Relaxed structures from a DFT study of a proton bound to O at the 180° domain wall on (11-20) in R3c LiTaO3

They can include metastable forms and reference structures, such as a clean host or a free molecule. Learned potentials proposed many of the starting structures, and made any amorphous part.

The defect with the wall at one place (HLi44O132Ta44, charge +1), relaxed in r2SCAN+rVV10:
221
Lattice="9.1771 2.954 0 -9.1771 5.908 0 4.5895 1.4774 28.1555" pbc="T T T"
O -1.56 2.254 0.306
O 3.029 4.861 0.336
O -6.149 5.207 0.309
O -1.554 7.82 0.346
O -1.467 4.988 0.647
O 3.122 2.033 0.651
Ta 1.836 0.608 1.296
Ta -2.751 3.562 1.294
Li 0.228 3.575 1.308
Ta 4.13 3.563 1.289
Li 7.084 3.574 1.32
Li -4.365 6.532 1.316
Ta -0.454 6.51 1.294
Li 2.497 6.523 1.315
O 5.414 4.989 1.932
O 0.826 7.942 1.935
O 5.415 2.286 2.214
O 0.827 5.237 2.214
O 0.827 1.929 2.271
O -3.761 4.882 2.271
O -1.461 3.39 2.839
O -6.048 6.344 2.84
O 3.128 3.754 2.933
O -1.46 6.707 2.934
O 7.718 3.508 3.193
O 3.13 6.461 3.192
Ta -0.489 2.058 3.846
Li 2.5 2.08 3.842
Ta -5.076 5.01 3.847
Li -2.093 5.034 3.845
Li 4.781 5.019 3.847
Li 0.189 7.973 3.847
Ta 6.395 2.061 3.856
Ta 1.809 5.014 3.859
O 0.832 3.504 4.498
O -3.756 6.459 4.497
O 0.839 0.799 4.753
O 5.433 3.403 4.84
O -3.749 3.754 4.756
O 0.845 6.357 4.839
O 3.14 4.881 5.402
O -1.448 7.836 5.401
O -1.457 2.277 5.489
O -6.045 5.232 5.489
O 3.126 2.03 5.745
O -1.462 4.984 5.746
Ta 1.803 0.586 6.4
Ta -2.782 3.539 6.405
Ta 4.101 3.537 6.395
Li 7.072 3.544 6.399
Li 0.203 3.563 6.403
Li -4.384 6.517 6.4
Ta -0.489 6.493 6.393
Li 2.483 6.499 6.399
O 5.42 4.99 7.051
O 0.832 7.945 7.05
O 5.421 2.285 7.309
O 0.833 5.239 7.308
O 0.83 1.92 7.402
O -3.758 4.874 7.403
O -1.469 3.414 7.971
O 3.115 3.772 8.028
O -6.059 6.371 7.971
O -1.474 6.726 8.027
O 7.704 3.523 8.31
O 3.116 6.479 8.309
Li 2.512 2.113 8.935
Ta -5.053 5.053 8.949
Li -2.072 5.067 8.93
Li 4.776 5.058 8.927
Li 0.196 8.014 8.931
Ta -0.458 2.092 8.954
Ta 6.421 2.099 8.962
Ta 1.831 5.054 8.96
O 0.824 3.524 9.594
O -3.765 6.476 9.594
O 5.318 3.401 9.903
O 9.91 3.746 9.933
O 0.728 6.354 9.902
O 5.321 6.696 9.931
O -1.55 7.805 10.549
O 3.04 4.854 10.55
O 7.639 5.199 10.58
O 3.051 8.153 10.578
O 2.951 2.121 10.888
O -1.64 5.073 10.887
Ta -2.657 3.537 11.491
Li 1.271 3.541 11.538
Li 8.17 3.529 11.539
Ta 4.236 3.555 11.511
Ta -7.231 6.492 11.508
Li -3.324 6.493 11.541
Ta -0.353 6.504 11.512
Li 3.564 6.49 11.547
O 5.245 5.079 12.174
O 0.654 8.034 12.167
O 0.663 1.881 12.455
O 5.237 2.233 12.512
O -3.925 4.831 12.457
O 0.651 5.187 12.511
O 2.942 3.727 13.076
O -1.647 6.683 13.077
O -1.656 3.368 13.176
O -6.246 6.312 13.178
O 7.528 3.616 13.429
O 2.939 6.569 13.437
Li 1.28 7.998 14.05
Li 3.577 2.087 14.065
Li -1.026 5.053 14.074
Ta 1.971 5.054 14.072
Li 5.848 5.063 14.081
Ta 8.829 5.093 14.051
Ta -2.621 8.014 14.066
Ta 4.268 8.02 14.076
O 0.64 3.62 14.737
O -3.948 6.578 14.735
O 5.227 3.376 14.992
O 0.637 6.332 14.989
O 9.796 3.723 15.073
O 5.215 6.685 15.096
O 2.93 4.845 15.72
O 7.518 5.202 15.653
O -1.664 7.804 15.723
O 2.928 8.156 15.66
O 2.925 2.144 15.98
O -1.66 5.1 15.989
Li 1.289 3.592 16.637
Ta 4.268 3.577 16.634
Li 8.13 3.577 16.64
Ta 11.095 3.588 16.555
Li -3.283 6.545 16.628
Ta -0.326 6.541 16.626
Li 3.582 6.513 16.616
Ta 6.562 6.529 16.63
O 5.225 5.096 17.291
O 0.629 8.059 17.296
O 5.206 2.247 17.645
O 9.808 4.865 17.555
O 0.623 5.208 17.631
O 5.221 7.82 17.562
O 2.911 3.745 18.185
O -1.668 6.687 18.196
O 7.509 6.326 18.294
O 2.91 9.338 18.277
O 2.907 6.601 18.533
O 7.514 3.626 18.559
Li 6.024 4.992 19.119
Ta 4.162 8.138 19.101
Li 3.552 2.186 19.194
Li -1.046 5.065 19.195
Ta 1.952 5.071 19.178
Ta 8.874 5.07 19.203
Ta -2.614 8.007 19.203
Li 1.184 8.002 19.207
O 0.662 3.621 19.871
O -3.939 6.537 19.868
O 5.213 3.361 20.107
O 0.61 6.311 20.11
O 5.12 6.551 20.135
O 9.801 3.727 20.198
H 4.42 5.862 20.252
O 3.032 4.934 20.782
O 7.513 5.212 20.763
O -1.657 7.801 20.84
O 2.921 8.165 20.753
O 2.909 2.159 21.099
O -1.713 5.078 21.093
Li 1.262 3.544 21.793
Ta 4.271 3.541 21.777
Li 8.165 3.576 21.751
Li -3.312 6.482 21.768
Ta -0.34 6.512 21.77
Ta 6.582 6.504 21.827
Ta 1.965 9.486 21.766
Li 3.435 6.62 21.863
O 5.25 5.066 22.408
O 0.646 8.022 22.398
O 5.226 2.22 22.744
O 9.803 4.825 22.681
O 0.627 5.179 22.74
O 5.187 7.754 22.655
O 2.916 3.731 23.282
O -1.671 6.659 23.31
O 7.541 6.332 23.421
O 2.941 9.273 23.396
O 7.524 3.609 23.661
O 2.909 6.574 23.693
Li 3.578 2.099 24.324
Ta 1.956 5.045 24.332
Li 5.849 5.004 24.347
Li -0.996 5.062 24.338
Ta -2.611 8.003 24.328
Li 1.283 7.956 24.324
Ta 4.265 7.997 24.34
Ta 8.866 5.011 24.355
O 0.657 3.582 24.971
O -3.931 6.546 24.964
O 5.226 3.332 25.218
O 0.629 6.287 25.221
O 9.838 3.69 25.319
O 5.244 6.661 25.312
O 2.961 4.809 25.937
O 7.538 5.166 25.885
O -1.624 7.773 25.943
O 2.96 8.127 25.893
O 12.131 5.059 26.225
O 7.541 8.017 26.227
Li 1.293 3.517 26.866
Ta 4.241 3.517 26.897
Li 8.149 3.519 26.874
Li -3.299 6.473 26.862
Ta -0.348 6.475 26.903
Li 3.563 6.471 26.861
Ta 6.533 6.497 26.888
Ta 1.955 9.445 26.904
O 5.248 5.057 27.504
O 0.665 8.009 27.513
O 5.35 2.229 27.821
O 9.927 4.833 27.844
O 0.761 5.183 27.82
O 5.339 7.788 27.846

The defect with the wall at one place (HLi44O132Ta44, charge +1), relaxed in r2SCAN+rVV10:
221
Lattice="9.1771 2.954 0 -9.1771 5.908 0 4.5895 1.4774 28.1555" pbc="T T T"
O -1.558 2.279 0.31
O 3.019 4.887 0.337
O -6.148 5.233 0.308
O -1.568 7.838 0.338
O 3.114 2.058 0.645
O -1.471 5.009 0.646
Ta 1.829 0.625 1.272
Ta -2.759 3.577 1.268
Li 0.214 3.591 1.294
Ta 4.128 3.593 1.256
Li 7.082 3.597 1.295
Li -4.38 6.544 1.293
Ta -0.46 6.543 1.262
Li 2.49 6.553 1.298
O 5.412 5.005 1.929
O 0.826 7.958 1.928
O 5.402 2.297 2.208
O 0.815 5.251 2.216
O 0.822 1.944 2.271
O -3.764 4.899 2.265
O -1.469 3.414 2.841
O -6.053 6.364 2.834
O 3.137 3.775 2.934
O -1.45 6.733 2.936
O 7.705 3.529 3.188
O 3.123 6.476 3.191
Ta -0.503 2.085 3.826
Li 2.5 2.098 3.819
Ta 6.392 2.067 3.822
Ta -5.081 5.033 3.821
Ta 1.813 5.011 3.828
Li 4.788 5.024 3.826
Li -2.092 5.056 3.829
Li 0.194 7.978 3.813
O 0.842 3.507 4.492
O -3.744 6.463 4.486
O 0.827 0.797 4.736
O -3.753 3.752 4.744
O 5.437 3.405 4.843
O 0.856 6.356 4.85
O 3.135 4.888 5.418
O -1.454 7.855 5.407
O -1.439 2.301 5.495
O -6.037 5.258 5.476
O 3.132 2.039 5.745
O -1.457 4.992 5.764
Ta 1.785 0.612 6.364
Ta -2.796 3.568 6.382
Li 0.206 3.555 6.375
Ta 4.113 3.558 6.374
Li 7.074 3.572 6.401
Li -4.399 6.514 6.362
Ta -0.478 6.533 6.356
Li 2.513 6.538 6.377
O 5.443 4.984 7.05
O 0.862 7.941 7.041
O 5.432 2.26 7.319
O 0.826 1.931 7.38
O -3.804 4.868 7.358
O 0.793 5.215 7.356
O -1.519 3.399 8.046
O 3.165 3.75 8.048
O -6.06 6.378 7.966
O -1.412 6.724 8.041
O 7.725 3.494 8.311
O 3.137 6.472 8.304
Li 4.738 4.922 8.945
Ta 1.856 5.031 8.944
Ta -5.09 5.086 8.914
Li 0.209 7.961 8.947
Ta -0.476 2.024 8.968
Li 2.488 2.094 8.955
Li -1.066 5.068 8.957
Ta -2.784 7.93 8.95
H -2.897 3.603 9.135
O 0.831 3.523 9.584
O -3.779 6.452 9.623
O 5.536 6.607 9.783
O 10.044 3.742 9.867
O 0.807 6.31 9.934
O 5.456 3.371 9.962
O 3.166 4.875 10.521
O -1.446 7.805 10.529
O 7.749 5.213 10.613
O 3.164 8.141 10.592
O 3.146 2.025 10.861
O -1.414 4.963 10.876
Li 0.295 3.547 11.511
Ta 4.122 3.536 11.514
Li 7.082 3.522 11.497
Li -4.371 6.491 11.527
Ta -0.478 6.509 11.546
Li 2.514 6.487 11.533
Ta 1.837 9.445 11.523
Ta 6.505 6.49 11.657
O 5.45 4.991 12.163
O 0.865 7.92 12.163
O 5.447 2.275 12.439
O 0.869 5.226 12.438
O 0.861 1.904 12.503
O -3.741 4.867 12.475
O -1.416 3.404 13.109
O -6.012 6.341 13.062
O 3.157 3.745 13.161
O -1.439 6.692 13.185
O 7.734 3.5 13.414
O 3.151 6.449 13.427
Li 2.55 2.059 14.072
Ta 6.405 2.07 14.09
Li -2.073 5.043 14.139
Ta 1.822 5.007 14.087
Li 4.791 5.03 14.092
Ta 8.75 4.951 14.121
Li 0.236 7.955 14.093
Ta 4.11 7.958 14.089
O 0.855 3.493 14.728
O -3.738 6.457 14.717
O 10.033 3.735 14.984
O 5.454 6.719 14.973
O 5.434 3.392 15.082
O 0.849 6.337 15.085
O 3.143 4.884 15.646
O -1.45 7.84 15.647
O 7.717 5.235 15.7
O 3.125 8.193 15.703
O 3.129 2.038 15.981
O -1.453 4.992 15.997
Li 0.207 3.591 16.62
Li 7.1 3.575 16.625
Li -4.354 6.535 16.614
Ta -0.445 6.521 16.65
Li 2.518 6.527 16.616
Ta 4.136 3.562 16.651
Ta 11.042 3.582 16.687
Ta 6.433 6.531 16.654
O 5.426 4.995 17.269
O 0.841 7.954 17.274
O 5.335 2.264 17.607
O 9.911 4.872 17.576
O 0.749 5.222 17.609
O 5.322 7.822 17.578
O 7.643 6.326 18.222
O 3.058 9.288 18.229
O 3.056 3.718 18.256
O -1.53 6.673 18.256
O 7.548 3.595 18.565
O 2.961 6.551 18.564
Li 3.604 2.063 19.24
Li -0.998 5.011 19.23
Ta 1.952 5.02 19.203
Li 5.862 4.997 19.227
Ta 8.832 5.022 19.209
Ta -2.634 7.971 19.202
Li 1.268 7.953 19.236
Ta 4.255 7.963 19.215
O 0.67 3.592 19.847
O -3.917 6.542 19.847
O 5.255 3.34 20.129
O 0.668 6.296 20.131
O 9.843 3.7 20.184
O 5.257 6.647 20.185
O 2.954 4.834 20.849
O 7.544 5.197 20.756
O -1.636 7.786 20.849
O 2.956 8.151 20.753
O 2.951 2.127 21.107
O -1.639 5.078 21.107
Li 1.302 3.569 21.765
Ta 4.273 3.576 21.77
Li 8.17 3.553 21.76
Li -3.288 6.523 21.764
Ta -0.316 6.528 21.771
Li 3.577 6.508 21.764
Ta 6.572 6.53 21.766
Ta 1.979 9.486 21.757
O 5.249 5.084 22.413
O 0.659 8.037 22.411
O 9.828 4.835 22.669
O 5.239 7.788 22.667
O 5.232 2.232 22.755
O 0.643 5.185 22.756
O 2.938 3.713 23.317
O -1.651 6.666 23.317
O 7.537 6.318 23.406
O 2.946 9.27 23.401
O 7.538 3.611 23.66
O 2.948 6.565 23.661
Li 3.592 2.097 24.315
Li 5.872 5.03 24.32
Li -0.993 5.053 24.317
Ta 1.975 5.055 24.308
Ta 8.862 5.053 24.319
Ta -2.613 8.01 24.306
Li 1.284 7.984 24.317
Ta 4.271 8.01 24.315
O 0.657 3.603 24.966
O -3.934 6.558 24.965
O 5.241 3.357 25.224
O 0.652 6.31 25.224
O 9.833 3.719 25.317
O 5.243 6.676 25.316
O 2.959 4.829 25.944
O 7.544 5.185 25.885
O -1.63 7.784 25.942
O 2.956 8.139 25.885
O 12.132 5.078 26.225
O 7.544 8.032 26.223
Li 1.29 3.54 26.844
Li 8.144 3.536 26.848
Li -3.3 6.495 26.846
Li 3.558 6.49 26.849
Ta 4.24 3.548 26.874
Ta -0.351 6.504 26.874
Ta 6.533 6.507 26.865
Ta 1.947 9.458 26.868
O 5.25 5.077 27.508
O 0.66 8.032 27.509
O 5.339 2.247 27.817
O 9.926 4.859 27.846
O 0.751 5.201 27.816
O 5.338 7.811 27.847

The defect with the wall at one place (HLi44O132Ta44, charge +1), relaxed in r2SCAN+rVV10:
221
Lattice="9.1771 2.954 0 -9.1771 5.908 0 4.5895 1.4774 28.1555" pbc="T T T"
O -1.565 2.275 0.311
O 3.015 4.884 0.339
O -6.154 5.229 0.31
O -1.575 7.841 0.338
O 3.109 2.054 0.648
O -1.481 5.011 0.645
Ta 1.83 0.618 1.276
Ta -2.76 3.574 1.273
Li 0.213 3.592 1.294
Ta 4.121 3.588 1.268
Li 7.069 3.593 1.302
Li -4.373 6.548 1.298
Ta -0.472 6.546 1.264
Li 2.482 6.547 1.297
O 5.406 5.007 1.931
O 0.816 7.96 1.932
O 5.397 2.301 2.215
O 0.805 5.253 2.209
O 0.82 1.945 2.272
O -3.77 4.897 2.272
O -1.471 3.413 2.839
O -6.06 6.364 2.84
O 3.122 3.782 2.933
O -1.467 6.733 2.931
O 7.704 3.53 3.191
O 3.113 6.484 3.189
Ta -0.494 2.082 3.822
Li 2.491 2.104 3.82
Ta 6.386 2.072 3.839
Ta -5.082 5.031 3.823
Ta 1.79 5.029 3.828
Li 4.774 5.034 3.825
Li -2.096 5.057 3.83
Li 0.176 7.984 3.831
O 0.828 3.521 4.495
O -3.76 6.473 4.494
O 0.827 0.81 4.75
O 5.425 3.42 4.84
O -3.761 3.765 4.757
O 0.834 6.37 4.841
O 3.125 4.914 5.402
O -1.459 7.854 5.406
O -1.456 2.3 5.485
O -6.04 5.255 5.489
O 3.112 2.056 5.737
O -1.472 5.003 5.75
Ta 1.802 0.597 6.376
Ta -2.785 3.546 6.388
Li 0.2 3.576 6.393
Ta 4.077 3.579 6.362
Li 7.073 3.575 6.366
Li -4.404 6.513 6.373
Ta -0.493 6.514 6.38
Li 2.468 6.525 6.391
O 5.422 4.996 7.048
O 0.837 7.957 7.045
O 5.4 2.281 7.291
O 0.823 5.256 7.321
O 0.831 1.927 7.4
O -3.755 4.884 7.407
O -1.468 3.424 7.971
O 3.119 3.795 8.022
O -6.058 6.389 7.97
O -1.466 6.753 8.039
O 7.694 3.535 8.3
O 3.109 6.497 8.316
Ta -0.457 2.102 8.933
Li 2.525 2.134 8.921
Ta 6.381 2.119 8.9
Ta -5.057 5.071 8.933
Li -2.073 5.084 8.912
Li 4.764 5.063 8.92
Li 0.2 8.021 8.902
Ta 1.824 5.062 8.962
O 0.838 3.519 9.588
O -3.757 6.494 9.595
O 5.317 3.405 9.898
O 9.902 3.737 9.943
O 0.726 6.353 9.931
O 5.32 6.707 9.935
O 3.045 4.856 10.553
O 7.646 5.212 10.566
O -1.542 7.867 10.552
O 3.07 8.169 10.582
O 2.95 2.128 10.895
O -1.643 5.097 10.874
Ta -2.652 3.547 11.469
Li 1.393 3.485 11.492
Ta 4.252 3.572 11.529
Ta -7.234 6.502 11.501
Li 3.555 6.497 11.529
Ta -0.446 6.619 11.463
Li 8.175 3.626 11.555
Li -3.453 6.488 11.552
O 5.284 5.077 12.184
O 0.684 7.994 12.191
O 0.664 1.859 12.461
O 5.233 2.235 12.512
O -3.888 4.815 12.495
O 0.561 5.046 12.484
H -0.194 4.461 12.751
O -1.552 3.439 13.132
O 2.951 3.747 13.071
O -1.665 6.687 13.065
O -6.231 6.314 13.175
O 7.524 3.636 13.427
O 2.921 6.54 13.401
Li 3.541 2.1 14.07
Ta 6.552 2.134 14.087
Li 5.846 5.04 14.109
Li -2.062 5.065 14.105
Ta 8.87 5.056 14.115
Li 1.246 7.999 14.085
Ta 4.204 7.995 14.092
Ta 1.986 5.04 14.159
O -3.885 6.507 14.708
O 0.729 3.567 14.757
O 5.216 3.344 14.996
O 0.685 6.325 14.993
O 9.816 3.706 15.086
O 5.265 6.686 15.061
O 7.526 5.196 15.639
O 2.974 4.854 15.735
O -1.64 7.788 15.704
O 2.937 8.126 15.662
O 2.94 2.116 15.996
O -1.681 5.084 16.008
Ta -0.315 6.491 16.62
Li 1.285 3.532 16.687
Ta 4.274 3.52 16.681
Li 8.182 3.547 16.651
Li -3.289 6.484 16.652
Li 3.602 6.522 16.68
Ta 6.555 6.498 16.677
Ta 1.967 9.461 16.665
O 5.238 5.061 17.294
O 0.636 8.022 17.284
O 5.24 2.205 17.633
O 9.815 4.821 17.562
O 0.641 5.176 17.622
O 5.214 7.768 17.561
O 2.931 3.704 18.195
O -1.644 6.666 18.197
O 7.53 6.312 18.297
O 2.933 9.263 18.295
O 7.519 3.604 18.551
O 2.93 6.557 18.554
Li 3.586 2.075 19.227
Li -0.999 5.042 19.204
Ta 1.973 5.042 19.211
Li 5.879 5.014 19.223
Ta 8.863 5.025 19.223
Ta -2.591 7.981 19.213
Li 1.277 7.974 19.203
Ta 4.272 7.984 19.224
O 0.647 3.595 19.85
O -3.939 6.55 19.852
O 5.222 3.342 20.105
O 0.634 6.299 20.108
O 9.818 3.696 20.201
O 5.229 6.653 20.2
O 2.942 4.832 20.836
O 7.524 5.181 20.768
O -1.642 7.791 20.847
O 2.937 8.134 20.771
O 2.93 2.123 21.11
O -1.657 5.079 21.106
Li 1.304 3.545 21.767
Ta 4.277 3.552 21.763
Li 8.181 3.556 21.772
Li -3.291 6.502 21.77
Ta -0.314 6.504 21.774
Li 3.593 6.505 21.769
Ta 6.569 6.514 21.765
Ta 1.98 9.465 21.769
O 5.234 5.074 22.408
O 0.647 8.025 22.412
O 5.231 2.222 22.745
O 9.815 4.824 22.675
O 0.643 5.173 22.745
O 5.229 7.78 22.675
O 2.933 3.712 23.309
O -1.656 6.664 23.311
O 7.527 6.317 23.41
O 2.938 9.271 23.412
O 7.526 3.608 23.663
O 2.938 6.562 23.664
Li 3.584 2.095 24.32
Li -1.004 5.047 24.326
Ta 1.977 5.046 24.313
Li 5.862 5.024 24.322
Ta 8.854 5.048 24.32
Ta -2.615 8.003 24.313
Li 1.277 7.976 24.325
Ta 4.267 8.001 24.321
O 0.652 3.6 24.965
O -3.937 6.554 24.965
O 5.231 3.348 25.222
O 0.642 6.301 25.221
O 9.823 3.715 25.32
O 5.235 6.669 25.32
O 2.957 4.826 25.944
O 7.536 5.183 25.889
O -1.632 7.781 25.942
O 2.948 8.137 25.889
O 12.125 5.077 26.225
O 7.536 8.03 26.226
Li 1.282 3.534 26.85
Li -3.305 6.487 26.85
Ta 4.237 3.54 26.879
Li 8.143 3.535 26.854
Ta -0.351 6.496 26.877
Li 3.556 6.489 26.853
Ta 6.529 6.503 26.873
Ta 1.938 9.458 26.87
O 5.243 5.072 27.51
O 0.655 8.027 27.51
O 5.337 2.243 27.819
O 9.918 4.854 27.848
O 0.747 5.198 27.818
O 5.33 7.808 27.848

The defect with the wall at one place (HLi44O132Ta44, charge +1), relaxed in r2SCAN+rVV10:
221
Lattice="9.1771 2.954 0 -9.1771 5.908 0 4.5895 1.4774 28.1555" pbc="T T T"
O -1.566 2.273 0.309
O 3.012 4.884 0.34
O -6.154 5.227 0.308
O -1.577 7.84 0.339
O 3.105 2.054 0.646
O -1.485 5.009 0.644
Ta 1.826 0.615 1.277
Ta -2.764 3.57 1.275
Li 0.206 3.587 1.294
Ta 4.114 3.587 1.268
Li 7.065 3.592 1.3
Li -4.38 6.542 1.298
Ta -0.478 6.542 1.267
Li 2.476 6.546 1.298
O 5.404 5.001 1.931
O 0.815 7.955 1.931
O 5.388 2.297 2.216
O 0.798 5.249 2.213
O 0.814 1.94 2.267
O -3.774 4.893 2.269
O -1.473 3.409 2.836
O -6.062 6.361 2.837
O 3.119 3.78 2.937
O -1.471 6.734 2.934
O 7.693 3.525 3.192
O 3.105 6.477 3.191
Ta -0.501 2.075 3.822
Li 2.489 2.101 3.823
Ta 6.373 2.072 3.838
Ta -5.09 5.027 3.825
Ta 1.783 5.024 3.831
Li 4.768 5.025 3.826
Li -2.102 5.055 3.826
Li 0.174 7.979 3.827
O 0.822 3.514 4.494
O -3.766 6.466 4.494
O 0.821 0.802 4.742
O -3.768 3.756 4.749
O 0.823 6.362 4.846
O 5.411 3.409 4.851
O 3.109 4.909 5.417
O -1.473 7.855 5.413
O -1.466 2.294 5.478
O -6.051 5.253 5.481
O 3.105 2.056 5.743
O -1.477 5 5.747
Ta 1.786 0.603 6.378
Ta -2.795 3.548 6.384
Li 0.173 3.565 6.387
Ta 4.062 3.579 6.38
Li 7.049 3.575 6.371
Li -4.427 6.511 6.372
Ta -0.513 6.521 6.379
Li 2.452 6.531 6.385
O 5.418 4.99 7.049
O 0.831 7.948 7.041
O 5.387 2.278 7.304
O 0.813 5.239 7.32
O 0.822 1.935 7.384
O -3.759 4.885 7.392
O -1.47 3.41 7.956
O -6.059 6.374 7.951
O -1.474 6.739 8.046
O 3.125 3.781 8.061
O 7.689 3.52 8.302
O 3.103 6.471 8.318
Ta -0.493 2.074 8.928
Ta 6.35 2.083 8.913
Ta -5.084 5.043 8.917
Li -2.092 5.049 8.937
Ta 1.784 5.039 8.946
Li 4.803 5.049 8.936
Li 0.196 8.017 8.904
Li 2.473 2.086 8.96
O 0.816 3.519 9.604
O -3.765 6.476 9.602
O 9.993 3.759 9.87
O 0.738 6.358 9.914
O 5.356 6.713 9.906
O 5.379 3.408 9.951
O -1.515 7.892 10.539
O 3.026 4.899 10.62
O 7.699 5.263 10.583
O 3.119 8.211 10.581
O 3.092 2.04 10.877
O -1.512 5.034 10.875
Ta -0.495 6.618 11.448
Li 0.108 3.471 11.462
Ta 4.121 3.535 11.529
Ta -2.726 3.594 11.522
Li 7.064 3.625 11.49
Li -4.396 6.521 11.491
Ta 1.827 9.441 11.517
Li 3.525 6.575 11.559
H 1.598 5.081 11.704
O 5.374 5.021 12.136
O 0.759 7.964 12.179
O 0.843 5.127 12.338
O -3.943 4.82 12.449
O 0.727 1.903 12.46
O 5.317 2.261 12.492
O -1.54 3.383 13.101
O -6.153 6.306 13.117
O -1.516 6.64 13.13
O 3.055 3.727 13.165
O 7.535 3.597 13.434
O 2.959 6.527 13.454
Li 3.578 2.052 14.108
Li 5.847 5 14.098
Ta 8.848 5.012 14.077
Ta -2.612 7.959 14.071
Li 1.263 7.952 14.095
Ta 4.229 7.985 14.13
Li -1.065 4.995 14.151
Ta 2.009 5.015 14.189
O 0.671 3.604 14.713
O -3.909 6.537 14.726
O 5.265 3.324 15.022
O 0.646 6.27 14.97
O 9.842 3.705 15.066
O 5.248 6.65 15.078
O 7.546 5.195 15.63
O -1.625 7.777 15.716
O 2.941 8.136 15.652
O 2.978 4.848 15.776
O 2.946 2.131 15.995
O -1.649 5.077 16.005
Li 8.168 3.551 16.641
Li 1.286 3.535 16.676
Ta 4.313 3.522 16.679
Li -3.268 6.489 16.652
Ta -0.312 6.509 16.657
Li 3.622 6.519 16.687
Ta 6.572 6.506 16.652
Ta 1.975 9.485 16.663
O 5.261 5.057 17.304
O 0.662 8.023 17.282
O 5.251 2.193 17.642
O 9.82 4.821 17.553
O 0.659 5.177 17.626
O 5.231 7.771 17.555
O 2.954 3.696 18.21
O -1.629 6.659 18.203
O 7.539 6.304 18.286
O 2.949 9.264 18.285
O 7.533 3.595 18.548
O 2.944 6.556 18.554
Li 3.597 2.073 19.224
Li -0.985 5.028 19.21
Ta 1.995 5.031 19.206
Li 5.89 5.024 19.218
Ta 8.865 5.027 19.221
Ta -2.588 7.986 19.224
Li 1.305 7.972 19.211
Ta 4.287 7.983 19.217
O 0.654 3.594 19.846
O -3.926 6.546 19.855
O 5.238 3.341 20.11
O 0.647 6.297 20.11
O 9.827 3.698 20.195
O 5.239 6.653 20.197
O 2.951 4.833 20.841
O 7.532 5.182 20.763
O -1.632 7.79 20.85
O 2.945 8.139 20.762
O 2.938 2.124 21.108
O -1.649 5.077 21.106
Li 1.309 3.545 21.767
Ta 4.282 3.553 21.768
Li 8.191 3.556 21.774
Li -3.281 6.499 21.775
Ta -0.301 6.501 21.769
Li 3.594 6.509 21.766
Ta 6.574 6.515 21.767
Ta 1.987 9.466 21.765
O 5.244 5.073 22.408
O 0.657 8.025 22.41
O 5.236 2.219 22.745
O 9.82 4.822 22.674
O 0.649 5.169 22.746
O 5.234 7.777 22.675
O 2.94 3.71 23.31
O -1.649 6.663 23.31
O 7.534 6.316 23.409
O 2.945 9.27 23.409
O 7.53 3.608 23.663
O 2.942 6.561 23.662
Li 3.59 2.094 24.323
Li -1 5.048 24.325
Ta 1.981 5.046 24.315
Li 5.867 5.019 24.325
Ta 8.859 5.046 24.321
Ta -2.609 8 24.312
Li 1.278 7.974 24.324
Ta 4.269 8 24.322
O 0.657 3.597 24.965
O -3.933 6.551 24.964
O 5.234 3.344 25.222
O 0.645 6.298 25.221
O 9.825 3.712 25.319
O 5.236 6.666 25.32
O 2.961 4.825 25.943
O 7.539 5.183 25.887
O -1.629 7.779 25.942
O 2.95 8.136 25.888
O 12.124 5.074 26.225
O 7.536 8.028 26.225
Li 1.285 3.531 26.852
Ta 4.239 3.537 26.88
Li 8.141 3.534 26.854
Li -3.304 6.484 26.851
Ta -0.351 6.493 26.879
Li 3.557 6.487 26.855
Ta 6.527 6.502 26.872
Ta 1.938 9.456 26.871
O 5.245 5.069 27.51
O 0.656 8.023 27.51
O 5.336 2.238 27.817
O 9.916 4.85 27.849
O 0.746 5.192 27.816
O 5.327 7.804 27.849
